Relaxed structures from a DFT study of Ga on Zn's site next to Zn on Ga's site in InGaZnO4 (P2/m); Ga and Zn ordered in rows

They can include metastable forms, forms that only their symmetry keeps from distorting, and reference structures, such as a clean host or a free molecule. Many lattices were held, and may come from another functional. Learned potentials proposed many of the starting structures, and made any amorphous part.

A supercell with the defect (24 Ga, 24 In, 96 O and 24 Zn atoms, charge +1, net moment 1 μB), relaxed in HSE06:
168
Lattice="-6.6269 -7.6318 8.5523 -6.6422 7.5823 -8.6074 -3.3892 -9.5682 -8.6349" pbc="T T T"
O -9.925 -1.927 -14.998
Ga -8.348 -2.919 -14.643
O -13.339 -5.805 -12.823
O -6.726 -5.758 -12.811
O -8.378 -2.918 -12.755
O -10 -0.087 -12.757
O -9.994 -5.769 -12.685
O -11.644 -2.906 -12.711
O -8.312 2.802 -12.656
In -11.68 -4.845 -11.699
In -8.364 -4.84 -11.638
In -10.019 -1.976 -11.607
In -6.692 -1.954 -11.626
In -8.332 0.898 -11.627
O -11.701 -6.762 -10.697
O -6.722 -3.883 -10.656
O -8.349 -6.751 -10.555
O -10.032 -3.886 -10.553
O -8.365 -1.021 -10.642
Ga -13.357 -9.608 -8.664
Zn -11.674 -6.742 -8.712
Zn -5.062 -6.715 -8.699
Zn -6.69 -3.871 -8.667
Zn -8.34 -1.008 -8.654
Ga -8.369 -6.731 -8.613
Ga -10.034 -3.882 -8.601
Ga -5.03 -1.004 -8.588
Ga -6.678 1.847 -8.586
Ga -8.299 4.708 -8.596
O -13.397 -7.735 -8.447
O -8.421 -4.849 -8.418
O -10.067 -1.997 -8.433
O -6.704 3.729 -8.389
O -9.967 -7.659 -8.307
O -6.756 -7.641 -8.289
O -11.634 -4.808 -8.314
O -4.973 -4.79 -8.301
O -6.628 -1.93 -8.293
O -8.282 0.935 -8.294
O -13.422 -9.644 -6.526
O -15.06 -6.791 -6.531
O -10.054 -3.884 -6.463
O -3.391 -3.876 -6.451
O -11.69 -1.037 -6.464
O -11.63 -6.699 -6.361
O -8.435 -6.721 -6.416
O -13.264 -3.842 -6.356
O -5.05 -1.018 -6.439
O -6.703 1.842 -6.44
O -8.341 4.681 -6.427
O -6.757 -9.632 -6.274
O -10.009 -9.548 -6.344
O -4.911 -6.672 -6.343
O -6.606 -3.827 -6.344
O -8.263 -0.968 -6.344
O -9.913 1.882 -6.331
O -4.927 4.805 -6.342
Ga -8.448 -10.587 -6.163
Ga -10.017 -7.663 -6.154
Ga -11.652 -4.815 -6.161
Zn -4.954 -10.566 -6.07
Zn -11.709 -10.546 -6.09
Zn -13.336 -7.695 -6.098
Zn -6.691 -7.565 -6.122
Zn -8.344 -4.787 -6.064
Ga -4.986 -4.784 -6.131
Zn -9.984 -1.95 -6.063
Ga -6.648 -1.942 -6.14
Zn -3.34 -1.938 -6.07
Ga -8.296 0.914 -6.13
Zn -4.992 0.923 -6.067
Ga -3.348 -7.646 -6.04
Zn -6.628 3.765 -6.032
O -8.365 -10.533 -4.236
O -10.017 -7.678 -4.214
O -11.651 -4.818 -4.22
O -5.01 -4.801 -4.189
O -13.284 -1.952 -4.214
O -6.657 -1.946 -4.198
O -8.301 0.906 -4.187
O -10.006 -13.375 -4.106
O -11.669 -10.524 -4.106
O -13.311 -7.682 -4.113
O -6.648 -7.659 -4.129
O -8.298 -4.783 -4.082
O -3.321 -1.955 -4.09
O -9.943 -1.939 -4.082
O -11.619 0.903 -4.068
O -4.99 0.951 -4.087
In -11.679 -12.443 -3.11
In -8.356 -12.436 -3.104
In -10.014 -9.576 -3.102
In -6.69 -9.564 -3.092
In -11.656 -6.723 -3.106
In -8.337 -6.712 -3.119
In -5.023 -6.697 -3.062
In -13.297 -3.869 -3.102
In -9.977 -3.858 -3.09
In -6.657 -3.842 -3.062
In -3.344 -3.833 -3.05
In -11.613 -1.011 -3.087
In -8.297 -0.994 -3.065
In -4.985 -0.979 -3.108
In -9.954 1.859 -3.08
In -3.323 1.888 -3.109
In -6.636 1.869 -3.05
O -11.713 -14.372 -2.129
O -6.71 -11.479 -2.107
O -8.356 -8.625 -2.112
O -10.005 -5.776 -2.1
O -3.377 -5.746 -2.055
O -11.654 -2.921 -2.093
O -5.014 -2.877 -2.051
O -3.307 -0.017 -2.065
O -8.355 -14.344 -1.992
O -10.003 -11.479 -1.991
O -11.654 -8.623 -1.977
O -5.04 -8.603 -1.955
O -13.295 -5.773 -1.978
O -6.672 -5.76 -1.967
O -8.312 -2.895 -1.956
O -6.64 -0.057 -2.045
O -9.954 -0.041 -1.963
O -1.673 -2.847 -1.924
Ga -8.364 -14.356 -0.055
Zn -6.69 -11.473 -0.116
Zn -8.33 -8.611 -0.125
Zn -9.976 -5.758 -0.121
Zn -3.345 -5.726 -0.067
Zn -11.626 -2.915 -0.109
Zn -4.98 -2.863 -0.068
Zn -6.616 -0.028 -0.061
Zn -3.3 0.015 -0.132
Ga -10.008 -11.491 -0.048
Ga -5.034 -8.606 -0.004
Ga -6.671 -5.753 -0.02
Ga -8.316 -2.899 -0.018
O -9.968 -15.366 0.145
O -8.403 -12.48 0.143
O -10.041 -9.607 0.155
O -11.689 -6.75 0.169
O -5.06 -6.724 0.178
O -6.704 -3.868 0.175
O -8.366 -1.015 0.186
O -11.637 -0.923 0.166
O -6.632 -9.536 0.284
O -8.273 -6.677 0.285
O -9.922 -3.817 0.288
O -3.268 -3.776 0.318
O -1.555 -0.971 0.284
O -4.908 -0.939 0.467
O -6.684 -5.77 2.13
O -8.34 -2.909 2.142
O -8.254 -8.57 2.251
O -9.897 -5.709 2.253
O -4.932 -2.888 2.296
Ga -6.647 -9.543 2.437
Ga -8.284 -6.688 2.423
Ga -9.94 -3.828 2.435
Zn -8.326 -12.426 2.517
Zn -4.989 -6.686 2.546
Zn -6.653 -3.852 2.545
Ga -3.303 -3.822 2.477
O -8.258 -6.688 4.368
In -8.308 -8.604 5.441
In -6.637 -5.721 5.521
O -6.669 -7.657 6.578
Ga -6.614 -7.637 8.475
